Relaxed structures from a DFT study of these cases:
- Ru in place of one Ti atom 0.2 Å below the Si/Ti-terminated Ti5Si3(0001) surface
- Ru in place of one Ti atom 1.1 Å below the Si/Ti-terminated Ti5Si3(0001) surface
- Ru in place of one Ti atom 3.8 Å below the Si/Ti-terminated Ti5Si3(0001) surface
- Ru in place of one Ti atom 5.1 Å below the Si/Ti-terminated Ti5Si3(0001) surface

They can include metastable forms, forms that only their symmetry keeps from distorting, and reference structures, such as a clean host or a free molecule. Many lattices were held, and may come from another functional. Learned potentials proposed many of the starting structures, and made any amorphous part.

A slab (1 Ru, 18 Si and 27 Ti atoms), relaxed in rev-vdW-DF2 with the first 16 atoms held:
46
Lattice="7.4436 0 0 -3.7218 6.4463 0 0 0 26.3" pbc="T T F"
Si 2.915 0 5.5
Ti 5.585 0 5.5
Ti 0.929 1.609 5.5
Si -1.458 2.524 5.5
Si 2.264 3.922 5.5
Ti -2.793 4.837 5.5
Ti 3.722 2.149 6.776
Ti 0 4.298 6.776
Ti 1.858 0 8.052
Si 4.529 0 8.052
Ti -0.929 1.609 8.052
Si 1.458 2.524 8.052
Si -2.264 3.922 8.052
Ti 2.793 4.837 8.052
Ti 3.722 2.149 9.328
Ti 0 4.298 9.328
Si 2.924 0 10.61
Ti 5.6 0 10.606
Ti 0.924 1.598 10.598
Si -1.46 2.531 10.602
Si 2.262 3.915 10.603
Ti -2.798 4.848 10.599
Ti 3.725 2.15 11.875
Ti 0.003 4.296 11.875
Ti 6.519 1.599 13.146
Si 1.462 2.53 13.146
Si -2.26 3.915 13.147
Ti 2.798 4.847 13.147
Ti 1.85 0 13.164
Si 4.52 0 13.167
Ti 3.718 2.153 14.435
Ti -0.003 4.292 14.434
Si 3.031 -0.001 15.718
Ti 0.941 1.594 15.694
Si 5.975 2.542 15.704
Si 2.252 3.902 15.707
Ti -2.781 4.85 15.696
Ti 1.94 6.445 15.673
Ti 3.714 2.206 17.149
Ti -0.013 4.239 17.149
Ru 1.601 -0.001 17.713
Ti 6.511 1.551 18.077
Ti 2.786 4.89 18.08
Si 0.757 6.445 18.204
Si 1.444 2.429 18.286
Si -2.279 4.019 18.292

A slab (1 Ru, 18 Si and 27 Ti atoms), relaxed in rev-vdW-DF2 with the first 16 atoms held:
46
Lattice="7.4436 0 0 -3.7218 6.4463 0 0 0 26.3" pbc="T T F"
Si 2.915 0 5.5
Ti 5.585 0 5.5
Ti 0.929 1.609 5.5
Si -1.458 2.524 5.5
Si 2.264 3.922 5.5
Ti -2.793 4.837 5.5
Ti 3.722 2.149 6.776
Ti 0 4.298 6.776
Ti 1.858 0 8.052
Si 4.529 0 8.052
Ti -0.929 1.609 8.052
Si 1.458 2.524 8.052
Si -2.264 3.922 8.052
Ti 2.793 4.837 8.052
Ti 3.722 2.149 9.328
Ti 0 4.298 9.328
Ti 5.601 0 10.602
Ti 0.921 1.595 10.602
Si -1.461 2.533 10.606
Si 2.259 3.914 10.606
Ti -2.801 4.851 10.602
Si -0.798 6.445 10.606
Ti 3.722 2.149 11.881
Ti 0 4.297 11.873
Ti -0.929 1.612 13.167
Si 1.456 2.529 13.153
Si -2.259 3.921 13.153
Ti 2.791 4.835 13.168
Ti -1.861 6.445 13.168
Si 0.804 6.442 13.153
Ti 3.722 2.148 14.438
Ti 0 4.297 14.469
Si 2.961 0.005 15.743
Ti 5.639 0.022 15.658
Ti 0.923 1.552 15.658
Si 5.959 2.561 15.743
Si 2.247 3.879 15.743
Ti 4.605 4.871 15.658
Ru 0 4.297 17.003
Ti 3.722 2.148 17.13
Ti 1.734 0.062 18.049
Ti 6.524 1.469 18.048
Ti 2.91 4.914 18.049
Si 1.405 2.619 18.11
Si -2.155 3.919 18.11
Si 0.751 6.352 18.109

A slab (1 Ru, 18 Si and 27 Ti atoms), relaxed in rev-vdW-DF2 with the first 16 atoms held:
46
Lattice="7.4436 0 0 -3.7218 6.4463 0 0 0 26.3" pbc="T T F"
Si 2.915 0 5.5
Ti 5.585 0 5.5
Ti 0.929 1.609 5.5
Si -1.458 2.524 5.5
Si 2.264 3.922 5.5
Ti -2.793 4.837 5.5
Ti 3.722 2.149 6.776
Ti 0 4.298 6.776
Ti 1.858 0 8.052
Si 4.529 0 8.052
Ti -0.929 1.609 8.052
Si 1.458 2.524 8.052
Si -2.264 3.922 8.052
Ti 2.793 4.837 8.052
Ti 3.722 2.149 9.328
Ti 0 4.298 9.328
Ti 0.925 1.608 10.61
Si -1.457 2.529 10.608
Si 2.26 3.92 10.608
Ti -2.792 4.842 10.61
Si -0.803 6.444 10.608
Ti 1.867 6.443 10.61
Ti 3.722 2.149 11.874
Ti 0 4.298 11.885
Ti 1.822 0.023 13.138
Ti 6.513 1.566 13.138
Ti 2.831 4.857 13.138
Si 1.457 2.557 13.189
Si -2.236 3.906 13.19
Si 0.779 6.43 13.19
Ti 3.722 2.149 14.406
Ru 0 4.298 14.417
Ti 5.644 0.029 15.647
Ti 0.925 1.544 15.647
Si -1.458 2.585 15.596
Si 2.212 3.891 15.596
Ti 4.597 4.873 15.647
Si -0.754 6.417 15.596
Ti 3.722 2.149 17.081
Ti 0 4.298 17.103
Ti -0.942 1.644 17.985
Ti 2.769 4.808 17.985
Ti -1.827 6.44 17.985
Si 4.571 0 18.217
Si 1.436 2.488 18.216
Si -2.285 3.959 18.216

A slab (1 Ru, 18 Si and 27 Ti atoms), relaxed in rev-vdW-DF2 with the first 16 atoms held:
46
Lattice="7.4436 0 0 -3.7218 6.4463 0 0 0 26.3" pbc="T T F"
Si 2.915 0 5.5
Ti 5.585 0 5.5
Ti 0.929 1.609 5.5
Si -1.458 2.524 5.5
Si 2.264 3.922 5.5
Ti -2.793 4.837 5.5
Ti 3.722 2.149 6.776
Ti 0 4.298 6.776
Ti 1.858 0 8.052
Si 4.529 0 8.052
Ti -0.929 1.609 8.052
Si 1.458 2.524 8.052
Si -2.264 3.922 8.052
Ti 2.793 4.837 8.052
Ti 3.722 2.149 9.328
Ti 0 4.298 9.328
Ti 5.594 0 10.578
Ti 0.918 1.57 10.593
Si -1.448 2.533 10.587
Si 2.273 3.913 10.587
Ti -2.803 4.876 10.594
Si 2.955 0 10.669
Ti 3.759 2.181 11.862
Ti 0.037 4.265 11.862
Si 4.539 0 13.13
Ti -0.911 1.592 13.141
Si 1.491 2.463 13.122
Si -2.231 3.982 13.122
Ti 2.811 4.854 13.142
Ru 2.067 0 13.18
Ti 3.761 2.185 14.395
Ti 0.039 4.26 14.395
Ti 0.899 1.547 15.631
Ti -2.823 4.897 15.631
Si -0.743 6.446 15.585
Si -1.464 2.56 15.679
Si 2.258 3.884 15.679
Ti 1.886 6.445 15.679
Ti 3.72 2.129 17.089
Ti -0.002 4.315 17.089
Ti -1.868 6.445 17.971
Ti 6.491 1.629 18.064
Ti 2.769 4.815 18.064
Si 1.43 2.49 18.2
Si 5.152 3.953 18.201
Si 0.834 6.445 18.254
